Relaxed surfaces of AgCuGa2Se4 (I-4)

Miller indices refer to the conventional cell with roughly a = 5.8 Å, c = 11.2 Å. A slab's termination, or an adsorbate's site, needn't be the most stable one. Unless it was free, the lattice is the bulk crystal's, which may come from another functional.

A (101) slab (3 Ag, 3 Cu, 6 Ga and 12 Se atoms), relaxed in r2SCAN with the first 10 atoms held:
24
Lattice="5.7829 0 0 -2.8915 6.2804 0 0 0 29.0526" pbc="T T F"
Cu 0 6.092 11.585
Se 1.359 4.221 12.334
Ga 0 2.287 12.869
Se 1.366 0.356 13.398
Ga 2.891 4.761 14.152
Se -1.359 2.963 14.758
Ag 2.891 0.955 15.436
Se 1.526 5.225 16.119
Cu 0 3.43 16.719
Se 1.359 1.558 17.467
Se 4.352 0.457 7.207
Se 1.287 2.93 8.041
Ga 0.348 5.061 8.343
Ga -0.045 1.162 9
Se -1.467 5.568 9.751
Ag 2.696 3.497 10.154
Se 4.393 1.632 10.986
Ga 2.896 5.909 17.999
Se -1.541 3.959 18.543
Ga 2.814 2.115 19.366
Se 4.31 0.206 19.845
Ag 0.277 4.088 20.348
Cu 0.173 1.398 20.854
Se 1.961 2.567 21.544

A (110) slab (6 Ag, 6 Cu, 12 Ga and 24 Se atoms), relaxed in r2SCAN:
48
Lattice="8.1783 0 0 0 11.1503 0 0 0 26.6674" pbc="T T F"
Se 0.164 6.731 6.901
Se 3.957 1.34 7.138
Cu 1.287 8.355 7.938
Ga 3.478 2.801 8.814
Se 5.917 9.298 8.791
Ga 4.288 10.932 8.941
Ga 8.158 5.87 9
Se 6.438 4.092 9.203
Se 2.036 9.968 9.334
Ag 4.21 5.242 9.633
Se 1.842 4.228 9.65
Ag 7.653 10.793 9.778
Se 4.223 1.545 10.947
Se 8.15 7.114 11.128
Cu 6.191 8.619 11.071
Ga 2.005 8.432 11.188
Ga 6.263 2.963 11.332
Se 0.034 1.502 11.438
Se 4.132 7.199 11.368
Cu 2.109 2.707 11.565
Se 1.907 9.751 13.239
Ag 4.027 0.121 13.338
Ag 0.062 5.696 13.329
Ga 4.098 5.67 13.262
Se 6.225 9.79 13.252
Ga 8.169 0.095 13.405
Se 2.182 4.176 13.429
Se 6.043 4.215 13.416
Cu 1.98 8.282 15.103
Se 4.055 7.077 15.229
Se 8.136 1.624 15.3
Ga 6.004 8.538 15.335
Se 4.117 1.538 15.539
Ga 2.084 2.856 15.48
Cu 6.076 3.044 15.597
Se 8.045 7.12 15.721
Ag 4.615 5.217 16.889
Se 2.247 9.803 17.017
Ag 8.058 10.817 17.035
Se 2.053 4.393 17.334
Se 5.83 9.667 17.465
Ga 4.11 0.295 17.668
Ga 7.98 5.357 17.727
Se 6.351 3.723 17.877
Ga 0.611 8.376 17.853
Cu 2.803 2.779 18.729
Se 0.132 6.915 19.53
Se 3.925 1.156 19.767

A (101) slab (3 Ag, 3 Cu, 6 Ga and 12 Se atoms), relaxed in r2SCAN with the first 10 atoms held:
24
Lattice="5.7829 0 0 -2.8915 6.2804 0 0 0 29.1231" pbc="T T F"
Se -1.359 5.626 11.656
Ag 2.891 3.618 12.334
Se 4.417 1.607 13.017
Cu 0 6.092 13.617
Se 1.359 4.221 14.365
Ga 0 2.287 14.9
Se 1.366 0.356 15.43
Ga 2.891 4.761 16.184
Se -1.359 2.963 16.789
Ag 2.891 0.955 17.467
Se -1.019 4.127 7.63
Ag 2.907 5.66 8.017
Cu 3.206 2.939 8.925
Se 4.14 0.686 9.276
Ga -0.11 4.935 9.678
Se 1.322 3.052 10.326
Ga -0.001 1.123 11.054
Se 1.553 5.221 18.139
Cu -0.088 3.54 18.787
Se 1.246 1.59 19.426
Ga 2.894 5.822 20.079
Ga 3.271 1.943 20.594
Se -1.406 4.035 20.746
Se 4.244 0.191 21.772

A (102) slab (6 Ag, 6 Cu, 12 Ga and 24 Se atoms), relaxed in r2SCAN with the first 16 atoms held:
48
Lattice="5.7829 0 0 0 16.0654 0 0 0 24.6601" pbc="T T F"
Se 1.366 1.871 11.214
Ga 0 3.869 11.329
Cu 0 7.886 11.329
Se 1.526 9.779 11.334
Ag 0 11.902 11.329
Se 1.532 14.021 11.328
Ga 0 15.919 11.329
Se 1.359 5.873 11.44
Se 4.257 7.822 13.221
Ag 2.891 1.788 13.336
Se 4.424 3.907 13.335
Ga 2.891 5.804 13.336
Ga 2.891 9.821 13.336
Cu 2.891 13.837 13.336
Se 4.417 15.73 13.341
Se 4.251 11.824 13.446
Se 1.19 6.066 6.922
Se 1.772 2.273 7.018
Se 1.607 13.884 7.204
Se 1.507 9.954 7.382
Ag 0.593 0.118 7.8
Ga 0.479 3.964 7.856
Ga 0.338 8.002 7.967
Cu 0.448 12.006 7.962
Ag 2.675 5.855 9.109
Cu 2.678 1.771 9.163
Se 4.253 12.017 9.227
Ga 2.794 14.021 9.21
Se 4.402 3.814 9.335
Se 4.293 7.979 9.423
Ga 2.92 10.053 9.363
Se 4.267 15.994 9.395
Se 1.368 13.727 15.239
Se 1.468 5.749 15.305
Se 1.501 9.775 15.315
Ga 0.009 15.681 15.34
Se 1.244 1.783 15.384
Cu 5.73 3.852 15.399
Ga 5.72 11.693 15.445
Ag 5.389 7.863 15.639
Ga 3.268 1.788 16.569
Cu 3.372 9.647 16.826
Ga 3.255 5.826 16.869
Ag 3.325 13.532 16.909
Se 4.4 15.929 17.306
Se 4.339 3.745 17.386
Se 4.677 11.488 17.531
Se 4.109 7.673 17.9

A (121) slab (5 Ag, 5 Cu, 10 Ga and 20 Se atoms), relaxed in r2SCAN with the first 14 atoms held:
40
Lattice="6.914 0 0 0.3413 10.7038 0 0 0 26.624" pbc="T T F"
Se 1.183 1.491 11.204
Ga 2.418 6.172 11.609
Se 7.007 5.538 11.866
Cu 1.38 10 12.239
Se 6.025 9.245 12.678
Ag 6.914 3.124 12.868
Se 4.449 2.318 13.207
Ga 5.875 6.953 13.498
Se 3.601 6.101 13.723
Ga 4.496 0.077 14.128
Se 2.512 10.147 14.385
Cu 3.457 3.905 14.758
Se 1.188 3.15 15.198
Ag 2.418 7.734 15.388
Se 1.249 10.564 7.557
Se 6.586 3.663 7.814
Cu 2.969 0.342 8.331
Se 6 7.353 8.325
Ag 1.832 4.404 8.683
Ga 0.055 1.68 8.999
Ga 0.82 8.682 8.991
Cu 6.173 5.303 9.55
Se 4.715 0.858 9.649
Se 3.754 4.676 10.201
Ag 5.098 8.919 10.164
Se 2.474 8.434 10.715
Ga 3.431 2.378 11.025
Se 6.854 6.913 15.711
Ga 1.061 0.887 16.035
Se 6.048 10.685 16.225
Ga 6.961 4.695 16.695
Se 4.628 3.994 16.928
Cu 6.208 8.554 17.436
Ag 4.085 1.505 17.522
Ga 3.126 5.624 17.822
Se 3.722 7.897 17.752
Se 1.785 0.779 18.321
Ga 1.774 9.122 18.571
Se 1.212 4.741 18.76
Se 6.882 8.393 19.668
